Relaxed surfaces of Fe4CoAl2 (R-3m)

Miller indices refer to the conventional cell with roughly a = 4.0 Å, c = 17.5 Å. A slab's termination, or an adsorbate's site, needn't be the most stable one. Unless it was free, the lattice is the bulk crystal's, which may come from another functional.

A (10-17) slab (10 Al, 5 Co and 20 Fe atoms, net moment 50.1 μB), relaxed in RPBE:
35
Lattice="4.0946 0 0 -2.0473 10.1638 0 0 0 22.521" pbc="T T F"
Al 2.047 0.034 7.096
Al 2.047 2.96 7.066
Fe 0 4.441 7.119
Fe 0 7.314 7.102
Co 0 1.529 7.223
Fe 2.047 8.679 7.205
Fe 2.047 5.806 7.269
Fe 0 0.084 9.108
Fe 2.047 7.322 9.134
Al 0 2.936 9.249
Co 2.047 4.381 9.221
Al 0 5.849 9.222
Fe 0 8.698 9.234
Fe 2.047 1.44 9.252
Fe 2.047 0.062 11.165
Fe 2.047 2.973 11.201
Al 2.047 8.743 11.217
Fe 0 1.418 11.32
Al 2.047 5.811 11.304
Co 0 7.277 11.26
Fe 0 4.328 11.356
Co 0 0.01 13.3
Al 2.047 1.454 13.272
Fe 0 2.95 13.269
Fe 0 5.856 13.287
Al 0 8.705 13.298
Fe 2.047 4.306 13.413
Fe 2.047 7.232 13.387
Co 2.047 2.862 15.298
Fe 2.047 5.875 15.316
Fe 2.047 8.748 15.251
Al 0 4.356 15.425
Fe 0 7.24 15.419
Fe 0 10.113 15.402
Al 0 1.431 15.455

A (10-17) slab with N added as an adsorbate (20 Al, 10 Co, 40 Fe and 1 N atoms, net moment 97.2 μB), relaxed in RPBE with the first 42 atoms held:
71
Lattice="8.1891 0 0 -2.0473 10.1638 0 0 0 22.521" pbc="T T F"
Al 2.047 0.034 5.846
Al 6.142 0.034 5.846
Al 2.047 2.96 5.816
Al 6.142 2.96 5.816
Fe 0 4.441 5.869
Fe 4.095 4.441 5.869
Fe 0 7.314 5.852
Fe 4.095 7.314 5.852
Co 0 1.529 5.973
Co 4.095 1.529 5.973
Fe 2.047 5.806 6.019
Fe 6.142 5.806 6.019
Fe 2.047 8.679 5.955
Fe 6.142 8.679 5.955
Fe 0 0.084 7.858
Fe 4.095 0.084 7.858
Fe 2.047 7.322 7.884
Fe 6.142 7.322 7.884
Fe 2.047 1.44 8.002
Fe 6.142 1.44 8.002
Al 0 2.936 7.999
Al 4.095 2.936 7.999
Co 2.047 4.381 7.971
Co 6.142 4.381 7.971
Al 0 5.849 7.972
Al 4.095 5.849 7.972
Fe 0 8.698 7.984
Fe 4.095 8.698 7.984
Fe 2.047 0.062 9.915
Fe 6.142 0.062 9.915
Fe 2.047 2.973 9.951
Fe 6.142 2.973 9.951
Co 0 7.277 10.01
Co 4.095 7.277 10.01
Al 2.047 8.743 9.967
Al 6.142 8.743 9.967
Fe 0 1.418 10.07
Fe 4.095 1.418 10.07
Fe 0 4.328 10.106
Fe 4.095 4.328 10.106
Al 2.047 5.811 10.054
Al 6.142 5.811 10.054
Al 2.04 1.448 12.005
Al 6.148 1.448 12.021
Fe 4.096 2.941 12.012
Fe 0.002 2.95 12.002
Fe 0.001 5.845 12.027
Fe 4.101 5.851 12.036
Al 0.007 8.719 12.04
Al 4.093 8.704 12.045
Co 4.092 0.007 12.062
Fe 2.049 7.228 12.14
Fe 6.141 7.251 12.147
Co 6.136 10.15 12.075
Fe 2.053 4.305 12.16
Fe 6.144 4.299 12.152
Co 2.068 2.841 14.033
Fe 6.152 5.837 14.04
Fe 2.105 8.744 14.024
Co 6.156 2.853 14.054
Fe 2.063 5.882 14.069
Fe 6.128 8.708 14.098
Fe -0.002 10.12 14.129
Al 0.024 1.441 14.17
Al 4.107 1.406 14.209
Al 0.029 4.343 14.163
Al 4.098 4.334 14.169
Fe -0.001 7.199 14.151
Fe 4.119 7.232 14.152
Fe 4.141 10.098 14.152
N -0.488 8.687 15.038

A (10-17) slab with N added as an adsorbate (20 Al, 10 Co, 40 Fe and 1 N atoms, net moment 98.1 μB), relaxed in RPBE with the first 42 atoms held:
71
Lattice="8.1891 0 0 -2.0473 10.1638 0 0 0 22.521" pbc="T T F"
Al 2.047 0.034 5.846
Al 6.142 0.034 5.846
Al 2.047 2.96 5.816
Al 6.142 2.96 5.816
Fe 0 4.441 5.869
Fe 4.095 4.441 5.869
Fe 0 7.314 5.852
Fe 4.095 7.314 5.852
Co 0 1.529 5.973
Co 4.095 1.529 5.973
Fe 2.047 5.806 6.019
Fe 6.142 5.806 6.019
Fe 2.047 8.679 5.955
Fe 6.142 8.679 5.955
Fe 0 0.084 7.858
Fe 4.095 0.084 7.858
Fe 2.047 7.322 7.884
Fe 6.142 7.322 7.884
Fe 2.047 1.44 8.002
Fe 6.142 1.44 8.002
Al 0 2.936 7.999
Al 4.095 2.936 7.999
Co 2.047 4.381 7.971
Co 6.142 4.381 7.971
Al 0 5.849 7.972
Al 4.095 5.849 7.972
Fe 0 8.698 7.984
Fe 4.095 8.698 7.984
Fe 2.047 0.062 9.915
Fe 6.142 0.062 9.915
Fe 2.047 2.973 9.951
Fe 6.142 2.973 9.951
Co 0 7.277 10.01
Co 4.095 7.277 10.01
Al 2.047 8.743 9.967
Al 6.142 8.743 9.967
Fe 0 1.418 10.07
Fe 4.095 1.418 10.07
Fe 0 4.328 10.106
Fe 4.095 4.328 10.106
Al 2.047 5.811 10.054
Al 6.142 5.811 10.054
Al 6.142 1.433 12.038
Al 2.046 1.477 11.955
Fe 4.105 2.946 12.007
Fe -0.012 2.954 12.012
Fe 0.001 5.817 12.023
Fe 4.094 5.863 12.038
Al -0.001 8.721 12.048
Al 4.095 8.708 12.038
Fe 6.136 4.308 12.142
Co -2.03 10.16 12.091
Co 2.03 10.159 12.09
Fe 2.053 4.299 12.153
Fe 2.039 7.236 12.157
Fe 6.15 7.231 12.162
Co 2.048 2.825 14.034
Co 6.143 2.906 14.039
Fe 2.047 0.245 14.109
Fe 2.061 5.842 14.063
Fe 6.129 5.836 14.065
Fe 0 7.04 14.107
Fe 4.097 7.273 14.146
Fe 1.955 8.744 14.105
Fe 6.235 8.745 14.105
Al -0.078 1.462 14.225
Al 4.174 1.458 14.218
Al 0.011 4.338 14.192
Al 4.084 4.335 14.173
Fe 4.095 10.014 14.185
N 0 8.717 14.708

A (10-17) slab with N added as an adsorbate (20 Al, 10 Co, 40 Fe and 1 N atoms, net moment 97.8 μB), relaxed in RPBE with the first 42 atoms held:
71
Lattice="8.1891 0 0 -2.0473 10.1638 0 0 0 22.521" pbc="T T F"
Al 2.047 0.034 5.846
Al 6.142 0.034 5.846
Al 2.047 2.96 5.816
Al 6.142 2.96 5.816
Fe 0 4.441 5.869
Fe 4.095 4.441 5.869
Fe 0 7.314 5.852
Fe 4.095 7.314 5.852
Co 0 1.529 5.973
Co 4.095 1.529 5.973
Fe 2.047 5.806 6.019
Fe 6.142 5.806 6.019
Fe 2.047 8.679 5.955
Fe 6.142 8.679 5.955
Fe 0 0.084 7.858
Fe 4.095 0.084 7.858
Fe 2.047 7.322 7.884
Fe 6.142 7.322 7.884
Fe 2.047 1.44 8.002
Fe 6.142 1.44 8.002
Al 0 2.936 7.999
Al 4.095 2.936 7.999
Co 2.047 4.381 7.971
Co 6.142 4.381 7.971
Al 0 5.849 7.972
Al 4.095 5.849 7.972
Fe 0 8.698 7.984
Fe 4.095 8.698 7.984
Fe 2.047 0.062 9.915
Fe 6.142 0.062 9.915
Fe 2.047 2.973 9.951
Fe 6.142 2.973 9.951
Co 0 7.277 10.01
Co 4.095 7.277 10.01
Al 2.047 8.743 9.967
Al 6.142 8.743 9.967
Fe 0 1.418 10.07
Fe 4.095 1.418 10.07
Fe 0 4.328 10.106
Fe 4.095 4.328 10.106
Al 2.047 5.811 10.054
Al 6.142 5.811 10.054
Co 4.091 0.008 12.04
Al 2.043 1.469 12.009
Al 6.145 1.457 11.989
Fe -0.001 2.948 12.009
Fe 4.094 2.945 12.008
Fe -0.002 5.825 12.049
Fe 4.096 5.824 12.05
Al -0.008 8.7 12.047
Al 4.101 8.702 12.049
Co 0.002 0.007 12.073
Fe 2.048 4.284 12.1
Fe 6.14 7.231 12.123
Fe 6.14 4.31 12.175
Fe 2.047 7.204 12.247
Co 6.142 2.797 14.031
Fe 6.145 8.707 14.02
Fe 2.023 0.006 14.114
Fe 6.166 0.009 14.118
Co 2.045 2.888 14.054
Fe 2.047 5.472 14.133
Fe 6.14 5.962 14.087
Fe 0.089 7.195 14.133
Fe 4.007 7.195 14.132
Fe 2.043 9.01 14.074
Al 0.013 1.458 14.225
Al 4.08 1.455 14.234
Al -0.102 4.308 14.197
Al 4.195 4.302 14.2
N 2.05 7.25 14.428

A (10-17) slab (20 Al, 10 Co and 40 Fe atoms, net moment 100 μB), relaxed in RPBE with the first 42 atoms held:
70
Lattice="8.1891 0 0 -2.0473 10.1638 0 0 0 22.521" pbc="T T F"
Al 2.047 0.034 5.846
Al 6.142 0.034 5.846
Al 2.047 2.96 5.816
Al 6.142 2.96 5.816
Fe 0 4.441 5.869
Fe 4.095 4.441 5.869
Fe 0 7.314 5.852
Fe 4.095 7.314 5.852
Co 0 1.529 5.973
Co 4.095 1.529 5.973
Fe 2.047 5.806 6.019
Fe 6.142 5.806 6.019
Fe 2.047 8.679 5.955
Fe 6.142 8.679 5.955
Fe 0 0.084 7.858
Fe 4.095 0.084 7.858
Fe 2.047 7.322 7.884
Fe 6.142 7.322 7.884
Fe 2.047 1.44 8.002
Fe 6.142 1.44 8.002
Al 0 2.936 7.999
Al 4.095 2.936 7.999
Co 2.047 4.381 7.971
Co 6.142 4.381 7.971
Al 0 5.849 7.972
Al 4.095 5.849 7.972
Fe 0 8.698 7.984
Fe 4.095 8.698 7.984
Fe 2.047 0.062 9.915
Fe 6.142 0.062 9.915
Fe 2.047 2.973 9.951
Fe 6.142 2.973 9.951
Co 0 7.277 10.01
Co 4.095 7.277 10.01
Al 2.047 8.743 9.967
Al 6.142 8.743 9.967
Fe 0 1.418 10.07
Fe 4.095 1.418 10.07
Fe 0 4.328 10.106
Fe 4.095 4.328 10.106
Al 2.047 5.811 10.054
Al 6.142 5.811 10.054
Al 2.046 1.457 12.024
Al 6.143 1.456 12.019
Fe -0.002 2.952 12.02
Fe 4.096 2.95 12.019
Fe -0.001 5.857 12.036
Fe 4.096 5.858 12.036
Al 0 8.705 12.047
Al 4.095 8.704 12.047
Co 0 0.009 12.053
Co 4.095 0.009 12.051
Fe 2.046 7.23 12.143
Fe 6.142 7.233 12.133
Fe 2.048 4.309 12.165
Fe 6.142 4.306 12.165
Fe 6.141 8.74 14.004
Fe 2.049 8.751 14.007
Co 2.048 2.873 14.053
Co 6.141 2.858 14.051
Fe 2.048 5.871 14.073
Fe 6.142 5.883 14.062
Fe 4.098 10.114 14.145
Al 0.004 1.434 14.205
Al 4.091 1.429 14.206
Al -0.003 4.359 14.176
Al 4.097 4.359 14.172
Fe 0.005 7.243 14.172
Fe 4.09 7.244 14.172
Fe -0.003 10.106 14.15
